Relaxed structures from a DFT study of the etch step Cl2(g) → Cl (on a further Si) + Cl (on a further Si), with the surface's Si-Si parted (the first reaction of Cl2 near the C-Si back bond of (*Si)2CCl2; once the site has reacted with 1 Cl2; C in place of the reacting Si atom) on Si(100)-(2×1), with one Cl on each dimer atom

They can include metastable forms, forms that only their symmetry keeps from distorting, and reference structures, such as a clean host or a free molecule. Many lattices were held, and may come from another functional. Learned potentials proposed many of the starting structures, and made any amorphous part.

A slab (1 C, 8 Cl, 16 H and 55 Si atoms), relaxed in r2SCAN+rVV10 with the first 32 atoms held:
80
Lattice="10.8715 0 0 0 10.8715 0 0 0 22.5" pbc="T T F"
H 0.805 0.805 6.004
H 6.24 0.804 6
H 1.913 1.913 6.004
H 7.35 1.914 6
H 3.523 3.523 6.004
H 8.958 3.522 6
H 4.63 4.63 6.004
H 10.068 4.632 6
H 0.804 6.24 6
H 6.241 6.241 6.004
H 1.914 7.35 6
H 7.348 7.348 6.004
H 3.522 8.958 6
H 8.959 8.959 6.004
H 4.632 10.068 6
H 10.066 10.066 6.004
Si 0 0 6.927
Si 5.436 0 6.927
Si 2.718 2.718 6.927
Si 8.154 2.718 6.927
Si 0 5.436 6.927
Si 5.436 5.436 6.927
Si 2.718 8.154 6.927
Si 8.154 8.154 6.927
Si 4.077 1.359 8.286
Si 9.513 1.359 8.286
Si 1.359 4.077 8.286
Si 6.795 4.077 8.286
Si 4.077 6.795 8.286
Si 9.513 6.795 8.286
Si 1.359 9.513 8.286
Si 6.795 9.513 8.286
Si 8.135 0.018 9.645
Si 5.474 2.679 9.622
Si 10.833 2.748 9.644
Si 8.192 5.411 9.649
Si 2.69 5.463 9.633
Si 0.01 8.143 9.639
Si 5.406 8.193 9.644
Si 2.743 10.834 9.649
Si 1.332 1.341 10.89
Si 4.09 4.063 10.861
Si 6.814 6.823 10.891
Si 9.508 9.517 10.94
Si 6.8 1.354 11.08
Si 9.523 4.083 11.122
Si 1.345 6.808 11.061
Si 4.07 9.503 11.122
Si 5.456 5.436 12.149
Si 2.719 2.698 12.15
Si 10.87 0.007 12.258
Si 8.149 8.155 12.259
Si 5.434 0.026 12.498
Si 8.128 2.72 12.498
Si 0.051 5.453 12.51
Si 2.701 8.103 12.509
Si 9.614 1.344 13.741
Si 3.981 1.489 13.704
Si 1.654 4.102 13.677
Si 6.666 4.175 13.702
Si 4.053 6.503 13.677
Si 9.449 6.864 13.746
Si 6.813 9.413 13.74
Si 1.29 9.578 13.744
C 3.219 4.937 14.524
Si 4.643 3.514 14.776
Si 2.221 0.529 14.924
Si 0.6 2.322 14.921
Si 7.625 5.934 14.924
Si 5.833 7.557 14.92
Si 8.636 10.391 14.941
Si 10.349 8.678 14.959
Cl 2.598 5.561 16.125
Cl 2.759 0.041 16.85
Cl 4.907 3.252 16.792
Cl 8.111 0.04 16.863
Cl 0.083 2.796 16.855
Cl 8.106 5.401 16.853
Cl 5.363 8.073 16.855
Cl 10.818 8.207 16.906

A slab (1 C, 10 Cl, 16 H and 55 Si atoms), relaxed in r2SCAN+rVV10 with the first 32 atoms held:
82
Lattice="10.8715 0 0 0 10.8715 0 0 0 25" pbc="T T F"
H 0.805 0.805 6.004
H 6.24 0.804 6
H 1.913 1.913 6.004
H 7.35 1.914 6
H 3.523 3.523 6.004
H 8.958 3.522 6
H 4.63 4.63 6.004
H 10.068 4.632 6
H 0.804 6.24 6
H 6.241 6.241 6.004
H 1.914 7.35 6
H 7.348 7.348 6.004
H 3.522 8.958 6
H 8.959 8.959 6.004
H 4.632 10.068 6
H 10.066 10.066 6.004
Si 0 0 6.927
Si 5.436 0 6.927
Si 2.718 2.718 6.927
Si 8.154 2.718 6.927
Si 0 5.436 6.927
Si 5.436 5.436 6.927
Si 2.718 8.154 6.927
Si 8.154 8.154 6.927
Si 4.077 1.359 8.286
Si 9.513 1.359 8.286
Si 1.359 4.077 8.286
Si 6.795 4.077 8.286
Si 4.077 6.795 8.286
Si 9.513 6.795 8.286
Si 1.359 9.513 8.286
Si 6.795 9.513 8.286
Si 8.131 0.024 9.642
Si 5.476 2.678 9.626
Si 8.166 5.411 9.642
Si 2.688 5.457 9.641
Si 0 8.152 9.627
Si 5.418 8.165 9.638
Si 2.73 10.869 9.648
Si 0.006 2.73 9.664
Si 4.091 4.05 10.879
Si 6.779 6.777 10.937
Si 9.508 9.528 10.933
Si 1.41 1.389 11
Si 1.323 6.815 11.038
Si 4.07 9.51 11.04
Si 6.807 1.362 11.083
Si 9.499 4.061 11.059
Si 5.388 5.395 12.237
Si 8.148 8.137 12.235
Si 10.863 0.031 12.26
Si 2.865 2.728 12.338
Si 10.839 5.449 12.422
Si 2.671 8.189 12.414
Si 5.439 10.839 12.436
Si 8.155 2.728 12.496
Si 1.528 4.161 13.631
Si 3.97 6.647 13.612
Si 6.708 4.182 13.747
Si 9.44 6.865 13.728
Si 6.807 9.391 13.689
Si 1.295 9.616 13.715
Si 9.595 1.315 13.777
Si 4.17 1.37 13.845
C 2.707 5.453 14.527
Si 0.599 2.332 14.918
Si 7.602 5.999 14.937
Si 5.776 7.593 14.887
Si 10.366 8.676 14.908
Si 8.625 10.289 14.926
Si 2.245 0.527 14.952
Si 5.697 2.647 15.241
Cl 1.668 6.507 15.544
Cl 3.628 4.475 15.726
Cl 7.666 2.264 15.898
Cl 5.19 8.073 16.799
Cl 0.15 2.832 16.866
Cl 8.044 5.594 16.906
Cl 10.73 8.34 16.919
Cl 8.068 10.259 16.921
Cl 2.556 10.812 16.899
Cl 4.961 2.49 17.189

A slab (1 C, 12 Cl, 16 H and 55 Si atoms), relaxed in r2SCAN+rVV10 with the first 32 atoms held:
84
Lattice="10.8715 0 0 0 10.8715 0 0 0 27.5" pbc="T T F"
H 0.805 0.805 6.004
H 6.24 0.804 6
H 1.913 1.913 6.004
H 7.35 1.914 6
H 3.523 3.523 6.004
H 8.958 3.522 6
H 4.63 4.63 6.004
H 10.068 4.632 6
H 0.804 6.24 6
H 6.241 6.241 6.004
H 1.914 7.35 6
H 7.348 7.348 6.004
H 3.522 8.958 6
H 8.959 8.959 6.004
H 4.632 10.068 6
H 10.066 10.066 6.004
Si 0 0 6.927
Si 5.436 0 6.927
Si 2.718 2.718 6.927
Si 8.154 2.718 6.927
Si 0 5.436 6.927
Si 5.436 5.436 6.927
Si 2.718 8.154 6.927
Si 8.154 8.154 6.927
Si 4.077 1.359 8.286
Si 9.513 1.359 8.286
Si 1.359 4.077 8.286
Si 6.795 4.077 8.286
Si 4.077 6.795 8.286
Si 9.513 6.795 8.286
Si 1.359 9.513 8.286
Si 6.795 9.513 8.286
Si 5.477 2.676 9.632
Si 10.859 2.733 9.646
Si 8.167 5.41 9.642
Si 2.691 5.462 9.638
Si 0 8.152 9.627
Si 5.421 8.169 9.644
Si 2.743 10.86 9.642
Si 8.127 0.026 9.651
Si 1.38 1.371 10.945
Si 4.091 4.058 10.877
Si 6.784 6.777 10.939
Si 9.502 9.518 10.935
Si 1.332 6.821 11.037
Si 6.799 1.358 11.104
Si 9.491 4.052 11.062
Si 4.1 9.534 11.061
Si 0.012 0.007 12.243
Si 5.415 5.381 12.242
Si 8.141 8.14 12.248
Si 2.778 2.737 12.257
Si 10.831 5.451 12.405
Si 2.7 8.194 12.403
Si 8.159 2.711 12.511
Si 5.445 10.866 12.508
Si 1.504 4.157 13.608
Si 3.999 6.65 13.597
Si 9.626 1.289 13.749
Si 9.433 6.841 13.718
Si 1.307 9.589 13.714
Si 4.016 1.429 13.778
Si 6.713 4.148 13.767
Si 6.853 9.397 13.753
C 2.709 5.45 14.463
Si 2.194 0.532 14.948
Si 0.566 2.334 14.909
Si 7.613 5.96 14.946
Si 5.808 7.583 14.91
Si 10.418 8.603 14.908
Si 8.75 10.26 14.966
Si 5.397 2.761 15.179
Cl 6.908 1.368 15.436
Cl 1.667 6.508 15.463
Cl 3.617 4.537 15.73
Cl 10.863 2.799 16.836
Cl 5.293 8.108 16.832
Cl 2.659 0.038 16.891
Cl 8.091 5.475 16.889
Cl 10.815 8.211 16.907
Cl 8.547 10.416 17.028
Cl 5.168 2.922 17.264
Cl 1.59 5.031 18.728
Cl 2.834 6.553 19.037

A slab (1 C, 12 Cl, 16 H and 55 Si atoms), relaxed in r2SCAN+rVV10 with the first 32 atoms held:
84
Lattice="10.8715 0 0 0 10.8715 0 0 0 27.5" pbc="T T F"
H 0.805 0.805 6.004
H 6.24 0.804 6
H 1.913 1.913 6.004
H 7.35 1.914 6
H 3.523 3.523 6.004
H 8.958 3.522 6
H 4.63 4.63 6.004
H 10.068 4.632 6
H 0.804 6.24 6
H 6.241 6.241 6.004
H 1.914 7.35 6
H 7.348 7.348 6.004
H 3.522 8.958 6
H 8.959 8.959 6.004
H 4.632 10.068 6
H 10.066 10.066 6.004
Si 0 0 6.927
Si 5.436 0 6.927
Si 2.718 2.718 6.927
Si 8.154 2.718 6.927
Si 0 5.436 6.927
Si 5.436 5.436 6.927
Si 2.718 8.154 6.927
Si 8.154 8.154 6.927
Si 4.077 1.359 8.286
Si 9.513 1.359 8.286
Si 1.359 4.077 8.286
Si 6.795 4.077 8.286
Si 4.077 6.795 8.286
Si 9.513 6.795 8.286
Si 1.359 9.513 8.286
Si 6.795 9.513 8.286
Si 8.129 0.022 9.642
Si 5.474 2.678 9.625
Si 10.861 2.735 9.638
Si 8.156 5.424 9.648
Si 2.696 5.466 9.641
Si 0.001 8.154 9.627
Si 2.743 10.859 9.642
Si 5.424 8.147 9.663
Si 1.378 1.375 10.938
Si 4.103 4.064 10.878
Si 9.497 9.517 10.933
Si 9.515 4.084 11.04
Si 6.765 6.743 11
Si 1.34 6.832 11.039
Si 6.791 1.348 11.08
Si 4.093 9.526 11.059
Si 0.016 0.005 12.235
Si 2.759 2.768 12.237
Si 5.423 5.291 12.338
Si 8.123 8.162 12.259
Si 8.185 2.715 12.434
Si 10.838 5.481 12.413
Si 2.705 8.187 12.424
Si 5.426 0 12.493
Si 1.509 4.185 13.614
Si 3.994 6.629 13.636
Si 9.634 1.349 13.688
Si 3.972 1.446 13.744
Si 9.409 6.857 13.713
Si 1.291 9.588 13.732
Si 6.782 3.984 13.844
Si 6.839 9.432 13.775
C 2.702 5.449 14.531
Si 2.156 0.556 14.939
Si 0.56 2.38 14.89
Si 5.824 7.559 14.922
Si 10.348 8.66 14.901
Si 8.734 10.403 14.925
Si 7.625 5.908 14.952
Si 5.505 2.456 15.241
Cl 1.643 6.485 15.546
Cl 3.681 4.529 15.73
Cl 5.891 0.486 15.894
Cl 0.084 2.962 16.804
Cl 2.561 0.119 16.906
Cl 8.763 0.081 16.921
Cl 8.207 5.584 16.897
Cl 5.331 8.018 16.867
Cl 10.652 8.284 16.924
Cl 5.656 3.185 17.191
Cl 2.267 7.988 18.905
Cl 3.751 8.051 20.235

A slab (1 C, 12 Cl, 16 H and 55 Si atoms), relaxed in r2SCAN+rVV10 with the first 32 atoms held:
84
Lattice="10.8715 0 0 0 10.8715 0 0 0 27.5" pbc="T T F"
H 0.805 0.805 6.004
H 6.24 0.804 6
H 1.913 1.913 6.004
H 7.35 1.914 6
H 3.523 3.523 6.004
H 8.958 3.522 6
H 4.63 4.63 6.004
H 10.068 4.632 6
H 0.804 6.24 6
H 6.241 6.241 6.004
H 1.914 7.35 6
H 7.348 7.348 6.004
H 3.522 8.958 6
H 8.959 8.959 6.004
H 4.632 10.068 6
H 10.066 10.066 6.004
Si 0 0 6.927
Si 5.436 0 6.927
Si 2.718 2.718 6.927
Si 8.154 2.718 6.927
Si 0 5.436 6.927
Si 5.436 5.436 6.927
Si 2.718 8.154 6.927
Si 8.154 8.154 6.927
Si 4.077 1.359 8.286
Si 9.513 1.359 8.286
Si 1.359 4.077 8.286
Si 6.795 4.077 8.286
Si 4.077 6.795 8.286
Si 9.513 6.795 8.286
Si 1.359 9.513 8.286
Si 6.795 9.513 8.286
Si 8.131 0.025 9.642
Si 5.476 2.679 9.626
Si 8.166 5.411 9.642
Si 2.687 5.458 9.641
Si 0 8.152 9.627
Si 5.419 8.165 9.638
Si 2.729 10.87 9.648
Si 0.006 2.731 9.663
Si 4.089 4.051 10.878
Si 6.779 6.776 10.937
Si 9.507 9.528 10.931
Si 1.409 1.39 11
Si 1.323 6.815 11.038
Si 4.07 9.511 11.039
Si 6.808 1.363 11.082
Si 9.5 4.061 11.06
Si 5.386 5.395 12.236
Si 8.149 8.137 12.235
Si 10.861 0.03 12.257
Si 2.862 2.731 12.339
Si 10.841 5.449 12.424
Si 2.672 8.189 12.412
Si 5.44 10.84 12.434
Si 8.155 2.728 12.495
Si 1.526 4.161 13.638
Si 3.97 6.647 13.613
Si 6.706 4.181 13.744
Si 9.439 6.861 13.73
Si 6.806 9.391 13.688
Si 1.296 9.616 13.71
Si 9.596 1.315 13.776
Si 4.168 1.37 13.841
C 2.707 5.454 14.532
Si 2.246 0.527 14.949
Si 0.597 2.329 14.922
Si 7.597 5.998 14.936
Si 5.774 7.594 14.889
Si 10.366 8.676 14.901
Si 8.625 10.291 14.924
Si 5.692 2.648 15.238
Cl 1.673 6.516 15.546
Cl 3.628 4.479 15.732
Cl 7.662 2.259 15.888
Cl 5.193 8.069 16.803
Cl 0.145 2.82 16.869
Cl 8.038 5.591 16.902
Cl 10.743 8.37 16.923
Cl 8.073 10.261 16.918
Cl 2.568 10.81 16.893
Cl 4.964 2.492 17.187
Cl 0.191 5.87 18.89
Cl 0.188 4.405 20.242

A slab (1 C, 12 Cl, 16 H and 55 Si atoms), relaxed in r2SCAN+rVV10 with the first 32 atoms held:
84
Lattice="10.8715 0 0 0 10.8715 0 0 0 27.5" pbc="T T F"
H 0.805 0.805 6.004
H 6.24 0.804 6
H 1.913 1.913 6.004
H 7.35 1.914 6
H 3.523 3.523 6.004
H 8.958 3.522 6
H 4.63 4.63 6.004
H 10.068 4.632 6
H 0.804 6.24 6
H 6.241 6.241 6.004
H 1.914 7.35 6
H 7.348 7.348 6.004
H 3.522 8.958 6
H 8.959 8.959 6.004
H 4.632 10.068 6
H 10.066 10.066 6.004
Si 0 0 6.927
Si 5.436 0 6.927
Si 2.718 2.718 6.927
Si 8.154 2.718 6.927
Si 0 5.436 6.927
Si 5.436 5.436 6.927
Si 2.718 8.154 6.927
Si 8.154 8.154 6.927
Si 4.077 1.359 8.286
Si 9.513 1.359 8.286
Si 1.359 4.077 8.286
Si 6.795 4.077 8.286
Si 4.077 6.795 8.286
Si 9.513 6.795 8.286
Si 1.359 9.513 8.286
Si 6.795 9.513 8.286
Si 8.13 0.025 9.642
Si 5.475 2.678 9.626
Si 8.167 5.411 9.641
Si 2.687 5.457 9.641
Si -0.001 8.152 9.627
Si 5.418 8.166 9.637
Si 2.73 10.87 9.648
Si 0.005 2.73 9.663
Si 4.088 4.05 10.88
Si 6.78 6.777 10.934
Si 9.507 9.527 10.931
Si 1.408 1.388 10.998
Si 1.324 6.815 11.039
Si 4.071 9.513 11.04
Si 6.807 1.363 11.083
Si 9.498 4.06 11.061
Si 5.391 5.394 12.232
Si 8.147 8.138 12.235
Si 10.863 0.027 12.256
Si 2.857 2.729 12.339
Si 10.838 5.449 12.422
Si 2.674 8.192 12.412
Si 5.44 10.841 12.44
Si 8.153 2.728 12.498
Si 1.526 4.164 13.637
Si 3.977 6.649 13.604
Si 6.705 4.18 13.747
Si 9.438 6.863 13.727
Si 6.808 9.392 13.693
Si 1.293 9.613 13.713
Si 9.595 1.311 13.772
Si 4.162 1.371 13.845
C 2.71 5.461 14.517
Si 0.594 2.326 14.917
Si 7.604 5.993 14.939
Si 5.779 7.59 14.89
Si 10.366 8.671 14.908
Si 8.63 10.286 14.931
Si 2.242 0.523 14.952
Si 5.672 2.656 15.242
Cl 1.677 6.534 15.517
Cl 3.623 4.492 15.729
Cl 7.632 2.229 15.888
Cl 5.195 8.057 16.806
Cl 0.092 2.78 16.871
Cl 8.056 5.577 16.903
Cl 10.74 8.327 16.915
Cl 8.092 10.248 16.93
Cl 2.564 10.812 16.899
Cl 4.944 2.518 17.195
Cl 1.54 5.105 18.767
Cl 2.494 6.78 19.264

A slab (1 C, 12 Cl, 16 H and 55 Si atoms), relaxed in r2SCAN+rVV10 with the first 32 atoms held:
84
Lattice="10.8715 0 0 0 10.8715 0 0 0 27.5" pbc="T T F"
H 0.805 0.805 6.004
H 6.24 0.804 6
H 1.913 1.913 6.004
H 7.35 1.914 6
H 3.523 3.523 6.004
H 8.958 3.522 6
H 4.63 4.63 6.004
H 10.068 4.632 6
H 0.804 6.24 6
H 6.241 6.241 6.004
H 1.914 7.35 6
H 7.348 7.348 6.004
H 3.522 8.958 6
H 8.959 8.959 6.004
H 4.632 10.068 6
H 10.066 10.066 6.004
Si 0 0 6.927
Si 5.436 0 6.927
Si 2.718 2.718 6.927
Si 8.154 2.718 6.927
Si 0 5.436 6.927
Si 5.436 5.436 6.927
Si 2.718 8.154 6.927
Si 8.154 8.154 6.927
Si 4.077 1.359 8.286
Si 9.513 1.359 8.286
Si 1.359 4.077 8.286
Si 6.795 4.077 8.286
Si 4.077 6.795 8.286
Si 9.513 6.795 8.286
Si 1.359 9.513 8.286
Si 6.795 9.513 8.286
Si 8.131 0.025 9.642
Si 5.476 2.678 9.625
Si 8.166 5.411 9.641
Si 2.687 5.456 9.642
Si -0.001 8.153 9.626
Si 5.419 8.165 9.637
Si 2.729 10.869 9.648
Si 0.006 2.73 9.663
Si 4.091 4.05 10.878
Si 6.781 6.778 10.936
Si 9.51 9.53 10.933
Si 1.408 1.387 11
Si 1.322 6.816 11.038
Si 4.071 9.511 11.039
Si 6.808 1.363 11.083
Si 9.499 4.06 11.058
Si 5.389 5.397 12.234
Si 8.153 8.137 12.234
Si 10.863 0.03 12.262
Si 2.865 2.725 12.335
Si 10.84 5.447 12.422
Si 2.672 8.19 12.411
Si 5.441 10.839 12.435
Si 8.156 2.728 12.497
Si 1.532 4.159 13.628
Si 3.973 6.649 13.609
Si 6.707 4.183 13.747
Si 9.44 6.861 13.731
Si 6.811 9.392 13.686
Si 1.297 9.615 13.715
Si 9.596 1.315 13.779
Si 4.169 1.37 13.843
C 2.709 5.454 14.521
Si 0.601 2.334 14.918
Si 7.596 6.002 14.94
Si 5.773 7.601 14.887
Si 10.369 8.673 14.908
Si 8.629 10.288 14.93
Si 2.246 0.528 14.953
Si 5.69 2.649 15.24
Cl 1.656 6.512 15.517
Cl 3.629 4.491 15.734
Cl 7.66 2.255 15.891
Cl 5.184 8.101 16.791
Cl 0.152 2.852 16.861
Cl 8.042 5.594 16.909
Cl 10.74 8.337 16.922
Cl 8.082 10.259 16.927
Cl 2.563 10.814 16.898
Cl 4.962 2.494 17.189
Cl 2.605 6.266 18.976
Cl 4.421 5.537 19.32

A slab (1 C, 12 Cl, 16 H and 55 Si atoms), relaxed in r2SCAN+rVV10 with the first 32 atoms held:
84
Lattice="10.8715 0 0 0 10.8715 0 0 0 27.5" pbc="T T F"
H 0.805 0.805 6.004
H 6.24 0.804 6
H 1.913 1.913 6.004
H 7.35 1.914 6
H 3.523 3.523 6.004
H 8.958 3.522 6
H 4.63 4.63 6.004
H 10.068 4.632 6
H 0.804 6.24 6
H 6.241 6.241 6.004
H 1.914 7.35 6
H 7.348 7.348 6.004
H 3.522 8.958 6
H 8.959 8.959 6.004
H 4.632 10.068 6
H 10.066 10.066 6.004
Si 0 0 6.927
Si 5.436 0 6.927
Si 2.718 2.718 6.927
Si 8.154 2.718 6.927
Si 0 5.436 6.927
Si 5.436 5.436 6.927
Si 2.718 8.154 6.927
Si 8.154 8.154 6.927
Si 4.077 1.359 8.286
Si 9.513 1.359 8.286
Si 1.359 4.077 8.286
Si 6.795 4.077 8.286
Si 4.077 6.795 8.286
Si 9.513 6.795 8.286
Si 1.359 9.513 8.286
Si 6.795 9.513 8.286
Si 8.122 0.03 9.646
Si 2.725 5.439 9.629
Si 8.156 5.409 9.643
Si 5.418 8.165 9.637
Si 10.856 8.166 9.618
Si 2.736 10.864 9.645
Si 5.475 2.693 9.656
Si 10.868 2.723 9.652
Si 6.771 6.778 10.943
Si 9.486 9.534 10.944
Si 1.396 1.378 10.976
Si 9.475 4.035 11.046
Si 4.124 4.09 10.951
Si 1.347 6.806 10.954
Si 4.093 9.523 11.043
Si 6.798 1.348 11.11
Si 8.134 8.12 12.246
Si 10.842 0.044 12.258
Si 2.85 2.699 12.305
Si 0.027 5.415 12.301
Si 5.401 5.488 12.349
Si 2.643 8.193 12.341
Si 8.143 2.717 12.53
Si 5.472 10.798 12.493
Si 1.51 4.125 13.577
Si 9.573 6.852 13.571
Si 3.885 6.734 13.669
Si 1.277 9.585 13.66
Si 4.096 1.331 13.823
Si 9.597 1.303 13.823
Si 6.679 4.171 13.808
Si 6.829 9.302 13.786
C 2.65 5.433 14.462
Si 2.171 0.479 14.912
Si 0.63 2.313 14.928
Si 8.203 5.574 14.923
Si 10.401 8.612 14.886
Si 8.687 10.242 14.976
Si 5.493 2.656 15.224
Si 5.175 8.139 15.212
Cl 1.555 6.388 15.503
Cl 3.55 4.409 15.649
Cl 7.328 1.848 15.763
Cl 5.006 10.085 16.009
Cl 9.333 4.491 16.216
Cl 7.422 6.957 16.278
Cl 10.709 8.121 16.879
Cl 2.127 10.709 16.873
Cl 0.628 2.653 16.97
Cl 4.504 7.26 16.999
Cl 8.416 10.286 17.035
Cl 4.821 2.554 17.216

A slab (1 C, 12 Cl, 16 H and 55 Si atoms), relaxed in r2SCAN+rVV10 with the first 32 atoms held:
84
Lattice="10.8715 0 0 0 10.8715 0 0 0 27.5" pbc="T T F"
H 0.805 0.805 6.004
H 6.24 0.804 6
H 1.913 1.913 6.004
H 7.35 1.914 6
H 3.523 3.523 6.004
H 8.958 3.522 6
H 4.63 4.63 6.004
H 10.068 4.632 6
H 0.804 6.24 6
H 6.241 6.241 6.004
H 1.914 7.35 6
H 7.348 7.348 6.004
H 3.522 8.958 6
H 8.959 8.959 6.004
H 4.632 10.068 6
H 10.066 10.066 6.004
Si 0 0 6.927
Si 5.436 0 6.927
Si 2.718 2.718 6.927
Si 8.154 2.718 6.927
Si 0 5.436 6.927
Si 5.436 5.436 6.927
Si 2.718 8.154 6.927
Si 8.154 8.154 6.927
Si 4.077 1.359 8.286
Si 9.513 1.359 8.286
Si 1.359 4.077 8.286
Si 6.795 4.077 8.286
Si 4.077 6.795 8.286
Si 9.513 6.795 8.286
Si 1.359 9.513 8.286
Si 6.795 9.513 8.286
Si 5.477 2.676 9.633
Si 10.858 2.733 9.646
Si 8.166 5.41 9.642
Si 2.691 5.462 9.638
Si 0.001 8.152 9.627
Si 5.421 8.168 9.644
Si 2.743 10.86 9.642
Si 8.127 0.026 9.651
Si 1.378 1.371 10.943
Si 4.091 4.059 10.877
Si 6.783 6.776 10.94
Si 9.503 9.518 10.934
Si 1.333 6.821 11.037
Si 6.798 1.357 11.104
Si 9.491 4.052 11.062
Si 4.1 9.534 11.061
Si 0.011 0.008 12.243
Si 5.415 5.38 12.246
Si 8.142 8.14 12.247
Si 2.775 2.737 12.254
Si 10.832 5.451 12.405
Si 2.701 8.194 12.404
Si 8.158 2.711 12.511
Si 5.444 10.866 12.509
Si 1.504 4.155 13.607
Si 4 6.65 13.6
Si 9.626 1.291 13.749
Si 9.433 6.841 13.716
Si 1.307 9.589 13.714
Si 4.012 1.431 13.775
Si 6.715 4.146 13.769
Si 6.855 9.397 13.752
C 2.709 5.448 14.464
Si 2.193 0.532 14.947
Si 0.567 2.335 14.909
Si 7.615 5.959 14.945
Si 5.812 7.583 14.91
Si 10.418 8.603 14.908
Si 8.754 10.263 14.966
Si 5.392 2.761 15.178
Cl 6.876 1.338 15.429
Cl 1.663 6.503 15.463
Cl 3.618 4.538 15.732
Cl 10.869 2.805 16.835
Cl 5.31 8.117 16.834
Cl 2.663 0.039 16.889
Cl 8.1 5.476 16.886
Cl 10.812 8.21 16.908
Cl 8.56 10.434 17.027
Cl 5.18 2.933 17.264
Cl 1.596 5.062 18.757
Cl 2.872 6.574 18.966

A slab (1 C, 12 Cl, 16 H and 55 Si atoms), relaxed in r2SCAN+rVV10 with the first 32 atoms held:
84
Lattice="10.8715 0 0 0 10.8715 0 0 0 27.5" pbc="T T F"
H 0.805 0.805 6.004
H 6.24 0.804 6
H 1.913 1.913 6.004
H 7.35 1.914 6
H 3.523 3.523 6.004
H 8.958 3.522 6
H 4.63 4.63 6.004
H 10.068 4.632 6
H 0.804 6.24 6
H 6.241 6.241 6.004
H 1.914 7.35 6
H 7.348 7.348 6.004
H 3.522 8.958 6
H 8.959 8.959 6.004
H 4.632 10.068 6
H 10.066 10.066 6.004
Si 0 0 6.927
Si 5.436 0 6.927
Si 2.718 2.718 6.927
Si 8.154 2.718 6.927
Si 0 5.436 6.927
Si 5.436 5.436 6.927
Si 2.718 8.154 6.927
Si 8.154 8.154 6.927
Si 4.077 1.359 8.286
Si 9.513 1.359 8.286
Si 1.359 4.077 8.286
Si 6.795 4.077 8.286
Si 4.077 6.795 8.286
Si 9.513 6.795 8.286
Si 1.359 9.513 8.286
Si 6.795 9.513 8.286
Si 8.131 0.025 9.642
Si 5.477 2.678 9.625
Si 8.166 5.411 9.641
Si 2.687 5.458 9.641
Si 5.418 8.166 9.638
Si 10.87 8.154 9.627
Si 2.73 10.869 9.648
Si 0.006 2.73 9.663
Si 4.091 4.05 10.876
Si 6.78 6.777 10.936
Si 9.507 9.529 10.934
Si 1.408 1.387 11
Si 1.323 6.817 11.037
Si 4.072 9.514 11.04
Si 6.808 1.363 11.084
Si 9.498 4.06 11.058
Si 5.39 5.393 12.233
Si 8.147 8.138 12.237
Si 10.862 0.03 12.261
Si 2.863 2.727 12.334
Si 10.836 5.452 12.417
Si 2.671 8.194 12.411
Si 5.441 10.841 12.439
Si 8.156 2.728 12.498
Si 1.523 4.161 13.621
Si 3.973 6.649 13.603
Si 6.709 4.182 13.746
Si 9.439 6.864 13.729
Si 6.806 9.39 13.694
Si 1.295 9.617 13.718
Si 9.595 1.314 13.78
Si 4.166 1.373 13.845
C 2.707 5.451 14.508
Si 0.598 2.336 14.918
Si 7.602 5.997 14.94
Si 5.773 7.59 14.892
Si 10.367 8.673 14.909
Si 8.627 10.287 14.931
Si 2.244 0.532 14.954
Si 5.685 2.656 15.241
Cl 1.668 6.509 15.531
Cl 3.626 4.469 15.7
Cl 7.648 2.241 15.894
Cl 5.178 8.048 16.806
Cl 0.151 2.852 16.862
Cl 8.047 5.585 16.905
Cl 10.739 8.331 16.92
Cl 8.083 10.25 16.928
Cl 2.569 10.824 16.901
Cl 4.957 2.536 17.196
Cl 2.25 5.766 18.681
Cl 3.037 4.921 20.304

A slab (1 C, 12 Cl, 16 H and 55 Si atoms), relaxed in r2SCAN+rVV10 with the first 32 atoms held:
84
Lattice="10.8715 0 0 0 10.8715 0 0 0 27.5" pbc="T T F"
H 0.805 0.805 6.004
H 6.24 0.804 6
H 1.913 1.913 6.004
H 7.35 1.914 6
H 3.523 3.523 6.004
H 8.958 3.522 6
H 4.63 4.63 6.004
H 10.068 4.632 6
H 0.804 6.24 6
H 6.241 6.241 6.004
H 1.914 7.35 6
H 7.348 7.348 6.004
H 3.522 8.958 6
H 8.959 8.959 6.004
H 4.632 10.068 6
H 10.066 10.066 6.004
Si 0 0 6.927
Si 5.436 0 6.927
Si 2.718 2.718 6.927
Si 8.154 2.718 6.927
Si 0 5.436 6.927
Si 5.436 5.436 6.927
Si 2.718 8.154 6.927
Si 8.154 8.154 6.927
Si 4.077 1.359 8.286
Si 9.513 1.359 8.286
Si 1.359 4.077 8.286
Si 6.795 4.077 8.286
Si 4.077 6.795 8.286
Si 9.513 6.795 8.286
Si 1.359 9.513 8.286
Si 6.795 9.513 8.286
Si 8.129 0.023 9.642
Si 5.475 2.678 9.627
Si 10.86 2.736 9.638
Si 8.156 5.424 9.647
Si 2.697 5.465 9.641
Si 0.001 8.155 9.627
Si 2.743 10.859 9.641
Si 5.423 8.149 9.663
Si 1.377 1.374 10.935
Si 4.104 4.065 10.88
Si 9.497 9.519 10.932
Si 9.511 4.083 11.038
Si 6.765 6.747 10.998
Si 1.34 6.831 11.038
Si 6.792 1.348 11.084
Si 4.094 9.528 11.06
Si 0.014 0.009 12.236
Si 2.761 2.761 12.233
Si 5.426 5.297 12.338
Si 8.125 8.163 12.256
Si 8.186 2.715 12.439
Si 10.836 5.479 12.409
Si 2.705 8.189 12.422
Si 5.426 0.001 12.497
Si 1.505 4.175 13.603
Si 3.989 6.629 13.637
Si 9.634 1.349 13.696
Si 3.976 1.45 13.749
Si 9.414 6.862 13.709
Si 1.29 9.59 13.727
Si 6.783 3.993 13.842
Si 6.842 9.431 13.774
C 2.693 5.443 14.514
Si 2.162 0.55 14.942
Si 0.567 2.377 14.894
Si 7.633 5.91 14.948
Si 5.83 7.557 14.918
Si 10.353 8.661 14.906
Si 8.738 10.399 14.932
Si 5.502 2.48 15.243
Cl 1.612 6.477 15.505
Cl 3.659 4.531 15.728
Cl 5.92 0.518 15.892
Cl 0.105 2.97 16.808
Cl 2.577 0.093 16.904
Cl 8.777 0.066 16.932
Cl 8.227 5.589 16.89
Cl 5.386 8.052 16.879
Cl 10.695 8.286 16.913
Cl 5.642 3.213 17.193
Cl 3.058 6.77 18.678
Cl 1.394 6 19.461
